Relaxed crystal structures

CaYCo2C2 (P-4m2), relaxed in r2SCAN:
{"group": "P-4m2", "cell": {"a": 3.649, "c": 7.092}, "sites": [["Y", "1a", 0, 0, 0], ["Ca", "1d", 0, 0, 0.5], ["Co", "2f", 0.5, 0.5, 0.2355], ["C", "2g", 0, 0.5, 0.2407]]}

Y2FeRuC2 (Pmmm), relaxed in r2SCAN:
{"group": "Pmmm", "cell": {"a": 3.67, "b": 3.832, "c": 6.91}, "sites": [["Y", "2q", 0, 0, 0.2474], ["Fe", "1f", 0.5, 0.5, 0], ["Ru", "1h", 0.5, 0.5, 0.5], ["C", "1e", 0, 0.5, 0], ["C", "1d", 0.5, 0, 0.5]]}

Lu3FeCo2C3 (P-4m2), relaxed in r2SCAN:
{"group": "P-4m2", "cell": {"a": 3.621, "c": 19.828}, "sites": [["Lu", "1a", 0, 0, 0], ["Lu", "2e", 0, 0, 0.1665], ["Lu", "2e", 0, 0, 0.334], ["Lu", "1d", 0, 0, 0.5], ["Fe", "2f", 0.5, 0.5, 0.0851], ["Co", "2f", 0.5, 0.5, 0.2509], ["Co", "2f", 0.5, 0.5, 0.4162], ["C", "2g", 0, 0.5, 0.0841], ["C", "2g", 0, 0.5, 0.7492], ["C", "2g", 0, 0.5, 0.4169]]}

Lu4FeCo3C4 (Pmmm), relaxed in PBEsol:
{"group": "Pmmm", "cell": {"a": 3.585, "b": 3.546, "c": 13.005}, "sites": [["Lu", "2q", 0, 0, 0.1257], ["Lu", "2q", 0, 0, 0.3749], ["Fe", "1f", 0.5, 0.5, 0], ["Co", "2t", 0.5, 0.5, 0.2494], ["Co", "1h", 0.5, 0.5, 0.5], ["C", "1e", 0, 0.5, 0], ["C", "2s", 0.5, 0, 0.2503], ["C", "1g", 0, 0.5, 0.5]]}

Lu4FeCo3C4 (P-4m2), relaxed in PBEsol:
{"group": "P-4m2", "cell": {"a": 3.564, "c": 25.934}, "sites": [["Lu", "1a", 0, 0, 0], ["Lu", "2e", 0, 0, 0.125], ["Lu", "2e", 0, 0, 0.2499], ["Lu", "2e", 0, 0, 0.3749], ["Lu", "1d", 0, 0, 0.5], ["Fe", "2f", 0.5, 0.5, 0.0616], ["Co", "2f", 0.5, 0.5, 0.1863], ["Co", "2f", 0.5, 0.5, 0.3126], ["Co", "2f", 0.5, 0.5, 0.4376], ["C", "2g", 0, 0.5, 0.0625], ["C", "2g", 0, 0.5, 0.8127], ["C", "2g", 0, 0.5, 0.3123], ["C", "2g", 0, 0.5, 0.5625]]}

Lu2Y2FeCo3C4 (P-4m2), relaxed in r2SCAN:
{"group": "P-4m2", "cell": {"a": 3.633, "c": 27.093}, "sites": [["Lu", "1a", 0, 0, 0], ["Lu", "2e", 0, 0, 0.1218], ["Y", "2e", 0, 0, 0.2474], ["Y", "2e", 0, 0, 0.3752], ["Lu", "1d", 0, 0, 0.5], ["Fe", "2f", 0.5, 0.5, 0.0621], ["Co", "2f", 0.5, 0.5, 0.1821], ["Co", "2f", 0.5, 0.5, 0.3108], ["Co", "2f", 0.5, 0.5, 0.4406], ["C", "2g", 0, 0.5, 0.0614], ["C", "2g", 0, 0.5, 0.8174], ["C", "2g", 0, 0.5, 0.3112], ["C", "2g", 0, 0.5, 0.5602]]}
